Relaxed point defects in Be4CdTe5 (I-4)

Each is one defect in a periodic cell, named by the atoms that it adds and removes. Nearby atoms may have rearranged, and its site needn't be the most stable one. Unless it was free, the lattice is the bulk crystal's, which may come from another functional.

One Te vacancy (Be20Cd5Te24, charge +2), relaxed in r2SCAN+rVV10:
49
Lattice="0 9.157 -5.8307 9.157 0 -5.8307 -4.5785 -4.5785 -8.746" pbc="T T T"
Be 3.682 1.81 -17.512
Te 5.613 2.587 -16.253
Te -0.002 4.581 -16.047
Te 2.057 1.021 -15.858
Be 2.798 -0.92 -14.571
Be 0.916 2.828 -14.599
Cd 4.602 4.546 -14.618
Cd -4.555 4.577 -14.57
Te 1.029 -1.979 -13.285
Te -0.992 2.01 -13.322
Te 4.592 0.009 -13.096
Te 2.58 3.59 -12.962
Te 6.563 5.638 -12.979
Te -2.587 5.619 -12.939
Be 3.22 1.573 -11.92
Be 1.764 -3.665 -11.67
Cd -0.033 0.009 -11.655
Be -1.769 3.685 -11.705
Be 1.727 5.484 -11.678
Be 5.459 -1.789 -11.633
Be 5.512 7.376 -11.608
Te 3.554 -2.594 -10.38
Te 3.556 6.549 -10.434
Te -0.01 4.57 -10.214
Te 7.165 -0.99 -10.054
Te -2.009 -1.006 -10.003
Te 2.012 1.02 -9.984
Te 7.166 8.154 -10.024
Be 2.807 -0.956 -8.764
Be -2.846 0.941 -8.789
Be -0.883 6.369 -8.778
Be 2.818 8.241 -8.764
Be -0.92 -2.807 -8.746
Be 0.882 2.817 -8.748
Cd 4.422 4.863 -8.499
Be 6.528 0.537 -8.373
Te 1.01 -1.999 -7.479
Te -1.047 1.977 -7.457
Te 8.125 2.027 -7.497
Te 1.026 7.167 -7.481
Te 4.538 -0.033 -7.241
Te 2.55 3.502 -7.077
Be -1.361 3.921 -6.145
Cd 0.057 0.007 -5.825
Be 3.694 1.769 -5.775
Be 1.801 5.509 -5.847
Te 0.038 4.599 -4.357
Te 2.017 1.013 -4.176
Be 0.943 2.79 -2.914

One Te vacancy (Be20Cd5Te24, charge +1, atomic moments summing to 0.4 μB), relaxed in r2SCAN+rVV10:
49
Lattice="0 9.157 -5.8307 9.157 0 -5.8307 -4.5785 -4.5785 -8.746" pbc="T T T"
Be 3.651 1.782 -17.472
Te 5.595 2.598 -16.234
Te -0.006 4.59 -16.037
Te 1.925 0.966 -15.945
Be 2.774 -0.854 -14.581
Be 0.896 2.786 -14.636
Cd -4.563 4.582 -14.556
Cd 4.593 4.568 -14.594
Te 1.019 -1.972 -13.284
Te -1.004 2.026 -13.314
Te 4.577 0.054 -13.077
Te 2.559 3.584 -12.98
Te 6.556 5.66 -12.962
Te -2.597 5.638 -12.918
Be 7.685 3.903 -11.876
Be 3.302 1.659 -11.826
Be 1.76 -3.66 -11.669
Cd -0.042 0.011 -11.66
Be -1.773 3.697 -11.682
Be 1.77 5.503 -11.657
Be 5.45 -1.751 -11.623
Be 5.46 7.373 -11.58
Te 3.544 -2.576 -10.368
Te 3.607 6.441 -10.333
Te -0.009 4.599 -10.197
Te -2.013 -0.996 -9.989
Te 7.132 -0.936 -10.029
Te 1.972 1.034 -9.976
Te 7.165 8.151 -10.016
Cd 4.8 4.114 -9.07
Be -2.84 0.96 -8.763
Be -0.897 6.404 -8.762
Be 2.84 8.198 -8.762
Be -0.918 -2.798 -8.727
Be 2.797 -0.923 -8.747
Be 0.912 2.86 -8.694
Be 6.443 0.692 -8.431
Te 1.009 -1.983 -7.455
Te 8.132 2.039 -7.456
Te 1.022 7.183 -7.47
Te -1.048 2.014 -7.431
Te 4.525 -0.013 -7.219
Te 2.671 3.592 -7.162
Be 1.832 5.504 -5.879
Cd 0.038 0.027 -5.809
Be 3.654 1.82 -5.799
Te 0.054 4.602 -4.361
Te 2.027 1.003 -4.168
Be 0.933 2.789 -2.904

One Te vacancy (Be20Cd5Te24, charge -1, atomic moments summing to 0.4 μB), loosely relaxed in r2SCAN+rVV10:
49
Lattice="0 9.157 -5.8307 9.157 0 -5.8307 -4.5785 -4.5785 -8.746" pbc="T T T"
Be 3.61 1.781 -17.417
Te 5.576 2.625 -16.189
Te 1.82 0.966 -15.997
Te -0.002 4.603 -15.996
Be 2.714 -0.78 -14.613
Be 0.969 2.766 -14.594
Cd 4.583 4.607 -14.517
Te 0.988 -1.941 -13.272
Te -1.001 2.058 -13.298
Te 4.529 0.074 -13.062
Te 2.605 3.564 -12.867
Te -2.631 5.639 -12.915
Te 6.58 5.706 -12.927
Be 1.738 -3.626 -11.652
Be -1.781 3.71 -11.651
Be 7.484 3.863 -11.65
Be 5.431 -1.724 -11.629
Cd -0.078 0.03 -11.647
Be 1.834 5.528 -11.576
Be 3.526 1.722 -11.544
Be 5.403 7.384 -11.547
Cd 5.577 2.844 -10.352
Te 3.528 -2.556 -10.338
Te -0.018 4.63 -10.171
Te 3.671 6.367 -10.223
Te -2.052 -0.981 -9.96
Te 7.1 -0.912 -10.024
Te 7.149 8.186 -9.997
Te 1.882 1.031 -9.942
Be 2.863 8.182 -8.789
Be -0.923 -2.779 -8.7
Be 2.747 -0.89 -8.712
Be -2.834 0.988 -8.697
Be -0.907 6.438 -8.731
Be 6.257 0.834 -8.597
Be 0.945 2.909 -8.621
Te 8.046 2.068 -7.497
Te 1.023 7.22 -7.456
Te 0.999 -1.984 -7.397
Te -1.044 2.092 -7.402
Te 4.481 0.016 -7.205
Te 2.773 3.687 -7.235
Be 1.852 5.478 -5.889
Cd 9.111 0.043 -5.839
Cd 0.009 0.078 -5.808
Be 3.597 1.905 -5.827
Te 0.076 4.663 -4.357
Te 2.013 1.029 -4.156
Be 0.887 2.83 -2.905

One Te vacancy (Be20Cd5Te24, charge -3, atomic moments summing to 0.5 μB), relaxed in r2SCAN+rVV10:
49
Lattice="0 9.157 -5.8307 9.157 0 -5.8307 -4.5785 -4.5785 -8.746" pbc="T T T"
Be 3.624 1.784 -17.418
Te 5.578 2.636 -16.156
Te 1.836 0.981 -15.986
Te -0.016 4.608 -16.019
Cd 4.528 -4.48 -14.601
Be 2.757 -0.796 -14.63
Be 0.981 2.797 -14.589
Cd 4.592 4.607 -14.44
Te 0.993 -1.944 -13.28
Te -0.984 2.051 -13.295
Te 4.522 0.061 -13.065
Te 2.576 3.555 -12.881
Te -2.613 5.615 -12.895
Te 6.619 5.718 -12.925
Be 1.749 -3.623 -11.654
Be 5.453 -1.718 -11.63
Cd -0.073 0.02 -11.611
Be -1.764 3.691 -11.63
Be 7.379 3.845 -11.566
Be 1.836 5.518 -11.593
Be 5.392 7.375 -11.558
Be 3.67 1.776 -11.455
Cd 5.661 2.697 -10.444
Te 3.543 -2.566 -10.325
Te -0.004 4.623 -10.163
Te 3.655 6.37 -10.212
Te -2.076 -1.004 -9.956
Te 7.097 -0.911 -10.013
Te 1.907 1.021 -9.975
Te 7.155 8.187 -9.998
Be 6.103 0.974 -8.762
Be 2.839 8.192 -8.813
Be -0.929 -2.787 -8.698
Be 2.753 -0.872 -8.703
Be -2.822 0.973 -8.67
Be -0.92 6.465 -8.744
Be 0.954 2.865 -8.64
Te 8.025 2.037 -7.503
Te 0.988 -1.974 -7.399
Te -1.03 2.12 -7.421
Te 1.025 7.227 -7.443
Te 4.502 -0.005 -7.193
Te 2.764 3.68 -7.227
Be 1.845 5.471 -5.866
Cd -0.045 0.096 -5.818
Be 3.598 1.88 -5.841
Te 0.08 4.675 -4.367
Te 1.982 1.04 -4.167
Be 0.837 2.836 -2.896

One interstitial Te atom (Be20Cd5Te26, charge -2), loosely relaxed in r2SCAN+rVV10:
51
Lattice="0 9.157 -5.8307 9.157 0 -5.8307 -4.5785 -4.5785 -8.746" pbc="T T T"
Be 3.626 1.889 -17.484
Te 5.592 2.587 -16.182
Te -0.08 4.58 -16.035
Te 1.952 1.273 -15.756
Cd 4.564 4.583 -14.556
Be 0.846 2.962 -14.502
Be 2.649 -0.356 -14.083
Te -1.041 1.977 -13.297
Te 0.948 -1.769 -13.093
Te -2.734 5.406 -13.133
Te 6.623 5.519 -12.966
Te 4.638 0.131 -12.929
Te 2.601 3.54 -12.887
Be 5.319 -2.013 -11.846
Be 1.647 -3.642 -11.688
Be -1.82 3.639 -11.716
Be 7.408 3.63 -11.652
Be 1.79 5.445 -11.667
Be 5.535 7.317 -11.703
Be 3.73 1.838 -11.5
Cd -0.207 0.082 -11.45
Te 3.483 -2.678 -10.429
Te 3.681 6.357 -10.419
Te 5.689 2.551 -10.301
Te 0.018 4.453 -10.25
Te 7.129 8.214 -10.083
Te 2.01 0.972 -9.979
Te -2.179 -1.062 -9.946
Be 6.565 0.54 -9.145
Be 2.931 8.093 -8.898
Be 2.879 -0.968 -8.772
Be -0.893 6.213 -8.828
Be -0.996 -2.842 -8.746
Be -2.808 0.918 -8.683
Be 0.966 2.756 -8.697
Cd 4.721 4.495 -8.612
Te 1.039 -2.088 -7.526
Te 4.849 -0.107 -7.494
Te 1.061 7.014 -7.529
Te -0.951 1.941 -7.431
Te 2.66 3.48 -7.077
Te 7.749 2.612 -6.825
Cd 8.955 0.103 -6.185
Be 4.145 1.734 -6.052
Cd 0.247 -0.051 -5.837
Be 1.779 5.402 -5.837
Te -2.098 -1.489 -4.559
Te 2.655 0.783 -4.565
Te -0.069 4.639 -4.318
Te -0.241 0.872 -3.251
Be 0.362 3.022 -2.515

One interstitial Te atom (Be20Cd5Te26, charge -1, atomic moments summing to 0.6 μB), loosely relaxed in r2SCAN+rVV10:
51
Lattice="0 9.157 -5.8307 9.157 0 -5.8307 -4.5785 -4.5785 -8.746" pbc="T T T"
Be 3.602 1.925 -17.458
Te 5.57 2.614 -16.173
Te -0.093 4.559 -16.083
Te 1.94 1.196 -15.764
Be 0.839 2.92 -14.531
Cd 4.555 4.596 -14.534
Be 2.599 -0.501 -14.152
Te -1.051 2.006 -13.29
Te 0.865 -1.835 -13.105
Te -2.676 5.482 -13.058
Te 4.588 0.092 -12.97
Te 6.621 5.545 -12.964
Te 2.59 3.513 -12.909
Be 5.363 -1.94 -11.771
Be 1.666 -3.647 -11.684
Be -1.821 3.657 -11.688
Be 1.797 5.419 -11.677
Be 5.533 7.33 -11.685
Be 7.409 3.673 -11.631
Cd -0.164 0.127 -11.473
Be 3.723 1.813 -11.518
Te 3.496 -2.655 -10.413
Te 3.721 6.252 -10.404
Te 5.718 2.518 -10.322
Te 7.075 -1.362 -10.241
Te 0.016 4.48 -10.241
Te 7.131 8.228 -10.074
Te 2.014 0.986 -9.966
Te -2.115 -0.999 -9.927
Be 6.726 0.735 -8.969
Be 2.944 7.966 -8.868
Be -0.982 -2.86 -8.776
Be 2.889 -0.951 -8.762
Be -0.883 6.228 -8.803
Be -2.84 0.958 -8.682
Be 0.943 2.772 -8.707
Cd 4.705 4.397 -8.589
Te 1.052 -2.147 -7.579
Te 4.851 -0.057 -7.46
Te -0.998 2.003 -7.451
Te 1.044 7.044 -7.512
Te 2.583 3.51 -7.044
Te 7.769 2.449 -6.942
Cd 9.061 0.072 -6.095
Cd -0.058 -0.176 -6.01
Be 3.986 1.767 -6.026
Be 1.753 5.454 -5.8
Te 2.55 0.387 -4.801
Te -0.09 4.72 -4.304
Te 0.104 1.061 -3.366
Be 0.46 3.172 -2.496

One interstitial Cd atom (Be20Cd6Te25, charge +2), loosely relaxed in r2SCAN+rVV10:
51
Lattice="0 9.157 -5.8307 9.157 0 -5.8307 -4.5785 -4.5785 -8.746" pbc="T T T"
Be 3.653 1.837 -17.429
Te 5.627 2.598 -16.219
Te 0.017 4.567 -16.078
Te 2.004 1.041 -15.844
Be 2.777 -0.841 -14.555
Be 0.915 2.825 -14.575
Cd 4.572 4.575 -14.596
Cd -4.511 4.502 -14.524
Te 1.016 -1.985 -13.312
Te -1.004 2.014 -13.32
Te 4.589 0.003 -13.13
Te 2.603 3.544 -12.953
Te 6.573 5.668 -13
Te -2.539 5.606 -12.942
Be 7.326 3.792 -11.762
Be 1.782 -3.653 -11.696
Be 5.494 -1.771 -11.708
Cd 0.02 0.029 -11.694
Be 3.625 1.735 -11.701
Be -1.747 3.674 -11.685
Be 1.805 5.442 -11.676
Be 5.506 7.406 -11.646
Te 3.598 -2.587 -10.433
Te 5.5 2.664 -10.379
Te 3.567 6.585 -10.424
Te 0.022 4.577 -10.219
Te 7.182 -1.004 -10.053
Te -1.926 -0.988 -9.99
Te 2.005 1.014 -10.028
Te 7.167 8.147 -10.021
Be -0.904 -2.852 -8.781
Be 2.863 -0.913 -8.825
Be -2.839 0.911 -8.771
Be 0.963 2.829 -8.76
Be -0.851 6.351 -8.758
Be 2.832 8.211 -8.765
Be 6.281 0.919 -8.708
Cd 4.56 4.691 -8.687
Te 1.117 -2.135 -7.602
Te -1.001 2.005 -7.504
Te 1.047 7.163 -7.493
Te 8.151 1.99 -7.37
Te 4.564 -0.003 -7.283
Te 2.59 3.57 -7.112
Cd 0.139 -0.237 -6.031
Be 3.692 1.807 -5.863
Be 1.825 5.509 -5.878
Cd -0.836 1.847 -4.466
Te 0.032 4.674 -4.36
Te 2.03 1.02 -4.199
Be 1.003 2.876 -2.813

One interstitial Be atom (Be21Cd5Te25, charge +2), relaxed in r2SCAN+rVV10:
51
Lattice="0 9.157 -5.8307 9.157 0 -5.8307 -4.5785 -4.5785 -8.746" pbc="T T T"
Be 3.685 1.756 -17.475
Te 5.593 2.578 -16.202
Te 0.009 4.582 -16.042
Te 2.031 1.031 -15.82
Be 2.841 -0.923 -14.599
Be 0.911 2.821 -14.57
Cd 4.553 4.587 -14.595
Cd 4.508 -4.442 -14.467
Te 1.052 -1.991 -13.312
Te -0.997 1.959 -13.313
Te 4.588 -0.011 -13.123
Te 2.582 3.559 -12.938
Te -2.547 5.588 -12.934
Te 6.567 5.565 -12.944
Be -1.883 3.582 -11.775
Be 1.748 5.498 -11.754
Be 1.772 -3.666 -11.677
Be 5.485 -1.775 -11.654
Be 3.659 1.759 -11.671
Be 7.4 3.657 -11.674
Be 5.597 7.379 -11.695
Cd 0.006 -0.032 -11.641
Te 3.559 -2.579 -10.405
Te 5.602 2.551 -10.414
Te 3.531 6.554 -10.36
Te -0.021 4.606 -10.21
Te -1.995 -1.023 -10.015
Te 7.155 -1.003 -10.04
Te 2.001 1.021 -10.028
Te 7.156 8.108 -10
Be -0.902 -2.807 -8.76
Be 2.809 -0.915 -8.777
Be -2.808 0.897 -8.757
Be 6.352 0.896 -8.762
Be 1.954 5.315 -8.824
Be 2.827 8.338 -8.77
Be 0.883 2.752 -8.74
Cd 4.743 4.529 -8.74
Be -0.989 6.39 -8.741
Te 1.018 -1.981 -7.499
Te -1.022 1.993 -7.474
Te 8.155 1.987 -7.512
Te 1.008 7.186 -7.479
Te 4.589 -0.042 -7.288
Te 2.577 3.597 -7.121
Cd 0.005 -0.005 -5.847
Be 3.771 1.683 -5.788
Be 1.748 5.505 -5.772
Te -0.008 4.572 -4.366
Te 2.003 1.052 -4.235
Be 0.939 2.821 -2.909

Te in place of one Cd atom (Be20Cd4Te26, charge +1, atomic moments summing to 0.6 μB), loosely relaxed in r2SCAN+rVV10:
50
Lattice="0 9.157 -5.8307 9.157 0 -5.8307 -4.5785 -4.5785 -8.746" pbc="T T T"
Be 3.674 1.784 -17.495
Te 5.584 2.57 -16.199
Te -0.019 4.575 -16.032
Te 1.973 1.052 -15.869
Be 0.897 2.821 -14.56
Cd 4.564 4.569 -14.565
Be 2.751 -0.845 -14.544
Te 1.002 -1.99 -13.291
Te -1.031 1.984 -13.306
Te 4.556 -0.001 -13.104
Te 2.564 3.558 -12.933
Te 6.57 5.592 -12.947
Te -2.46 5.661 -12.767
Be 1.765 -3.654 -11.67
Be 3.63 1.77 -11.655
Be 7.375 3.667 -11.687
Be 1.77 5.487 -11.681
Be 5.52 7.395 -11.676
Be 5.443 -1.724 -11.593
Cd -0.03 -0.014 -11.633
Be -1.769 3.596 -11.633
Te 3.544 -2.587 -10.369
Te 5.568 2.593 -10.411
Te 3.592 6.569 -10.423
Te 0.01 4.544 -10.204
Te -2.029 -1.035 -9.994
Te 7.156 -0.998 -9.998
Te 1.977 1.009 -10.021
Te 7.155 8.151 -10.009
Te -4.209 -4.403 -9.055
Be 2.805 -0.901 -8.758
Be 6.261 0.914 -8.786
Be -0.97 6.305 -8.777
Be 2.846 8.233 -8.806
Be -0.881 -2.791 -8.726
Be -2.829 0.902 -8.741
Be 0.909 2.777 -8.712
Cd 4.56 4.575 -8.744
Te 7.996 2.167 -7.579
Te 1.087 6.959 -7.604
Te 1.037 -1.984 -7.465
Te -1.036 1.992 -7.471
Te 4.568 -0.01 -7.282
Te 2.589 3.523 -7.094
Cd -0.003 0.005 -5.835
Be 3.665 1.748 -5.804
Be 1.789 5.426 -5.811
Te -0.012 4.587 -4.392
Te 1.974 1.012 -4.173
Be 0.907 2.836 -2.923

Te in place of one Be atom (Be19Cd5Te26, charge +1, atomic moments summing to 0.6 μB), loosely relaxed in r2SCAN+rVV10:
50
Lattice="0 9.157 -5.8307 9.157 0 -5.8307 -4.5785 -4.5785 -8.746" pbc="T T T"
Be 3.659 1.768 -17.523
Te 5.587 2.623 -16.282
Te 0.036 4.549 -16.099
Te 1.911 1.055 -15.954
Be 2.648 -0.842 -14.654
Be 0.917 2.812 -14.58
Cd 4.588 4.597 -14.601
Te 0.995 -2.003 -13.311
Te 4.287 0.35 -13.336
Te -0.938 1.878 -13.286
Te -2.422 5.194 -13.205
Te 2.547 3.646 -12.945
Te 6.55 5.555 -12.894
Te 6.044 -1.502 -11.951
Be 1.78 -3.68 -11.724
Be 1.714 5.533 -11.677
Cd -0.002 -0.097 -11.581
Be 3.566 1.896 -11.594
Be -1.676 3.517 -11.645
Be 7.362 3.645 -11.635
Be 5.468 7.37 -11.647
Te 3.468 -2.581 -10.35
Te 5.581 2.536 -10.364
Te 3.523 6.573 -10.415
Te -0.004 4.556 -10.182
Te 7.159 8.128 -10.053
Te -2.053 -1.018 -9.963
Te 1.953 1.03 -9.994
Be -0.843 -2.845 -8.843
Be -2.873 0.995 -8.807
Cd 4.488 4.554 -8.786
Be 2.809 8.224 -8.772
Be 2.776 -0.883 -8.741
Be 0.874 2.79 -8.695
Be 6.296 0.98 -8.632
Be -0.835 6.212 -8.583
Te 0.967 -1.968 -7.474
Te -1.082 1.994 -7.459
Te 8.117 2.077 -7.424
Te 1.103 7.08 -7.413
Te 4.543 -0.016 -7.256
Te 2.562 3.522 -7.087
Cd 9.042 -0.062 -5.952
Cd 0.047 0.059 -5.836
Be 3.651 1.759 -5.8
Be 1.807 5.423 -5.78
Te -0.008 4.558 -4.362
Te 2.016 1.031 -4.147
Te -1.626 -0.895 -3.761
Be 0.902 2.817 -2.887

Cd in place of one Te atom (Be20Cd6Te24, charge -2), relaxed in r2SCAN+rVV10:
50
Lattice="0 9.157 -5.8307 9.157 0 -5.8307 -4.5785 -4.5785 -8.746" pbc="T T T"
Be 3.674 1.759 -17.475
Te 5.604 2.596 -16.203
Te -0.008 4.579 -16.07
Te 1.952 1.001 -15.918
Be 2.818 -0.9 -14.641
Be 0.919 2.817 -14.618
Cd 4.6 4.57 -14.503
Te 1.001 -1.992 -13.33
Te -0.989 2.026 -13.315
Te 4.532 -0.02 -13.163
Te 2.542 3.537 -12.979
Te 6.652 5.659 -12.995
Te -2.58 5.616 -12.897
Be 1.771 -3.667 -11.699
Be 5.453 -1.716 -11.655
Cd -0.031 -0.011 -11.658
Be 3.603 1.725 -11.703
Be -1.749 3.684 -11.659
Be 7.531 3.765 -11.726
Be 1.849 5.474 -11.645
Be 5.446 7.287 -11.591
Cd 5.664 2.592 -10.989
Te 3.554 -2.597 -10.373
Te 0.001 4.649 -10.209
Te 3.703 6.26 -10.243
Te 1.98 0.998 -10.067
Te -2.017 -1.051 -10.013
Te 7.022 -0.759 -10.041
Te 7.185 8.136 -10.038
Be 2.782 -0.901 -8.755
Be 0.954 2.817 -8.791
Be -0.942 6.527 -8.796
Be 2.874 8.104 -8.82
Cd -4.543 -4.557 -8.744
Be -0.9 -2.819 -8.722
Be -2.804 0.91 -8.748
Be 6.09 1.218 -8.631
Cd 5.053 3.481 -8.526
Te -0.965 2.043 -7.554
Te 8.144 1.967 -7.475
Te 1.033 7.178 -7.474
Te 1.026 -2 -7.438
Te 4.513 -0.075 -7.191
Te 2.582 3.573 -7.117
Cd -0.049 0.052 -5.863
Be 3.589 1.751 -5.806
Be 1.801 5.5 -5.838
Te 0.084 4.607 -4.373
Te 1.981 0.927 -4.169
Be 0.904 2.769 -2.912

Cd in place of one Te atom (Be20Cd6Te24, charge -4), relaxed in r2SCAN+rVV10:
50
Lattice="0 9.157 -5.8307 9.157 0 -5.8307 -4.5785 -4.5785 -8.746" pbc="T T T"
Be 3.644 1.777 -17.444
Te 5.606 2.592 -16.182
Te -0.027 4.6 -16.065
Te 1.95 1.07 -15.854
Be 2.812 -0.909 -14.678
Cd 4.571 -4.433 -14.617
Be 0.936 2.861 -14.569
Cd 4.608 4.549 -14.45
Te 1.009 -1.978 -13.326
Te -0.974 1.989 -13.287
Te 4.535 -0.038 -13.151
Te 2.545 3.581 -12.911
Te -2.55 5.559 -12.889
Te 6.629 5.635 -12.921
Be 1.764 -3.658 -11.7
Be 3.743 1.779 -11.652
Be 7.398 3.686 -11.658
Be 5.5 -1.763 -11.647
Cd -0.015 -0.025 -11.575
Be -1.721 3.636 -11.636
Be 1.812 5.528 -11.637
Be 5.427 7.353 -11.6
Cd 5.849 2.234 -10.78
Te 3.571 -2.624 -10.367
Te 3.591 6.489 -10.264
Te 0.054 4.537 -10.19
Te 2.07 0.988 -10.087
Te -2.076 -1.067 -9.995
Te 7.153 -1.075 -9.985
Te 7.181 8.154 -10.034
Cd 4.932 3.931 -9.043
Be 6.155 0.941 -8.859
Be 2.811 -0.902 -8.76
Be 1.019 2.749 -8.771
Be -0.893 6.319 -8.752
Be 2.789 8.236 -8.804
Be -0.91 -2.814 -8.711
Be -2.805 0.905 -8.715
Te -0.953 2.044 -7.558
Te 8.025 1.966 -7.596
Te 0.999 -1.951 -7.441
Te 1.01 7.194 -7.443
Te 4.552 -0.04 -7.243
Te 2.624 3.622 -7.136
Be 3.621 1.805 -5.857
Cd -0.131 0.092 -5.809
Be 1.789 5.489 -5.83
Te 0.029 4.633 -4.376
Te 1.956 1.035 -4.208
Be 0.831 2.811 -2.925

Cd in place of one Te atom (Be20Cd6Te24, charge -3, atomic moments summing to 0.4 μB), relaxed in r2SCAN+rVV10:
50
Lattice="0 9.157 -5.8307 9.157 0 -5.8307 -4.5785 -4.5785 -8.746" pbc="T T T"
Be 3.677 1.78 -17.467
Te 5.616 2.599 -16.194
Te -0.007 4.59 -16.078
Te 1.98 1.065 -15.882
Be 2.828 -0.891 -14.658
Be 0.933 2.854 -14.597
Cd 4.608 4.557 -14.473
Te 1.004 -1.984 -13.344
Te -0.985 2.013 -13.321
Te 4.54 -0.033 -13.15
Te 6.655 5.66 -12.981
Te 2.553 3.546 -12.945
Te -2.569 5.59 -12.907
Be 1.778 -3.657 -11.707
Be 3.641 1.716 -11.671
Be -1.727 3.662 -11.659
Be 7.472 3.743 -11.702
Be 5.497 -1.741 -11.643
Cd -0.027 -0.017 -11.644
Be 1.856 5.481 -11.632
Be 5.443 7.317 -11.609
Cd 5.699 2.497 -10.902
Te 3.573 -2.615 -10.374
Te 0.034 4.585 -10.21
Te 3.691 6.322 -10.24
Te 1.996 0.975 -10.066
Te -2.03 -1.054 -10.008
Te 7.082 -0.894 -10
Te 7.188 8.148 -10.045
Cd -4.556 -4.513 -8.784
Be 2.799 -0.914 -8.757
Be 6.023 1.276 -8.769
Be 0.952 2.776 -8.781
Be -0.914 6.434 -8.819
Be 2.857 8.143 -8.826
Be -0.898 -2.82 -8.721
Be -2.806 0.907 -8.734
Cd 5.012 3.61 -8.575
Te -0.977 2.032 -7.533
Te 8.096 1.976 -7.522
Te 1.029 7.181 -7.485
Te 1.026 -2 -7.438
Te 4.529 -0.047 -7.234
Te 2.536 3.585 -7.098
Cd -0.082 0.032 -5.843
Be 3.589 1.761 -5.832
Be 1.771 5.511 -5.835
Te 0.056 4.614 -4.37
Te 1.968 0.957 -4.186
Be 0.879 2.778 -2.908

Be in place of one Te atom (Be21Cd5Te24, charge +2), relaxed in r2SCAN+rVV10:
50
Lattice="0 9.157 -5.8307 9.157 0 -5.8307 -4.5785 -4.5785 -8.746" pbc="T T T"
Be 3.72 1.785 -17.496
Te 5.646 2.604 -16.257
Te 0.038 4.593 -16.056
Te 1.983 0.968 -15.98
Be 0.949 2.795 -14.679
Be 2.835 -0.854 -14.628
Cd 4.628 4.58 -14.635
Te 1.064 -1.993 -13.335
Te -0.947 2.066 -13.331
Te 4.609 0.047 -13.12
Te 2.604 3.586 -13.011
Te 6.613 5.67 -13.014
Te -2.573 5.656 -12.927
Be 3.316 1.633 -11.914
Cd -0.159 -0.08 -11.799
Be 1.793 -3.66 -11.682
Be -1.741 3.733 -11.692
Be 1.836 5.488 -11.659
Be 5.495 -1.716 -11.632
Be 5.591 7.255 -11.501
Te 3.571 -2.56 -10.398
Te 3.726 6.325 -10.31
Te 0.007 4.669 -10.217
Te -1.982 -1.008 -9.977
Te 7.062 -0.781 -10.016
Te 1.991 1.049 -10.003
Te 7.244 8.163 -10.024
Cd 5.113 3.954 -9.126
Cd -4.522 -4.547 -8.774
Be -2.81 0.972 -8.788
Be -0.893 6.53 -8.805
Be 2.923 8.15 -8.778
Be -0.874 -2.813 -8.72
Be 2.792 -0.978 -8.742
Be 6.211 1.156 -8.684
Be 3.952 1.883 -8.696
Be 0.869 2.912 -8.722
Te -1.012 1.996 -7.457
Te 8.134 2.029 -7.484
Te 1.068 7.197 -7.505
Te 1.033 -1.988 -7.427
Te 4.535 -0.046 -7.208
Te 2.69 3.563 -7.186
Be -1.329 3.94 -6.152
Be 1.861 5.59 -5.87
Cd 0.02 0.009 -5.791
Be 3.632 1.781 -5.761
Te 0.126 4.586 -4.391
Te 2.034 0.946 -4.163
Be 0.957 2.757 -2.896

Be in place of one Te atom (Be21Cd5Te24, charge +4), relaxed in r2SCAN+rVV10:
50
Lattice="0 9.157 -5.8307 9.157 0 -5.8307 -4.5785 -4.5785 -8.746" pbc="T T T"
Be 3.757 1.83 -17.522
Te 5.68 2.601 -16.278
Te 0.054 4.608 -16.076
Te 2.14 1.046 -15.865
Cd 4.651 4.554 -14.664
Be 2.877 -0.893 -14.611
Be 1.002 2.869 -14.65
Te -0.911 2.079 -13.355
Te 1.117 -1.996 -13.345
Te 4.664 0.027 -13.135
Te 2.647 3.618 -12.994
Te -2.542 5.628 -12.966
Te 6.616 5.63 -13.013
Be 3.328 1.613 -12.005
Cd -0.249 -0.127 -11.873
Be 1.811 -3.671 -11.692
Be 5.515 -1.774 -11.683
Be -1.729 3.721 -11.712
Be 1.773 5.487 -11.716
Be 5.644 7.186 -11.469
Te 3.574 6.572 -10.456
Te 3.617 -2.605 -10.442
Te 0.026 4.621 -10.248
Te 7.219 -0.984 -10.111
Te 1.947 0.987 -10.123
Te -1.982 -1.016 -9.988
Te 7.254 8.171 -10.043
Cd -4.506 -4.53 -8.787
Be -0.872 -2.817 -8.762
Be 2.81 -1.045 -8.837
Be -2.79 0.967 -8.82
Be 0.824 2.842 -8.82
Be -0.844 6.404 -8.799
Be 2.89 8.275 -8.778
Be 6.642 0.576 -8.472
Cd 4.543 4.928 -8.543
Be 3.212 1.55 -8.226
Te 8.178 2.069 -7.555
Te 1.049 -1.991 -7.501
Te -0.999 1.975 -7.472
Te 1.073 7.209 -7.533
Te 4.631 -0.08 -7.303
Te 2.603 3.537 -7.14
Be -1.3 3.924 -6.171
Cd 0.111 0.014 -5.848
Be 3.756 1.76 -5.745
Be 1.747 5.784 -5.741
Te 0.098 4.623 -4.385
Te 2.065 1.023 -4.205
Be 1.007 2.813 -2.944
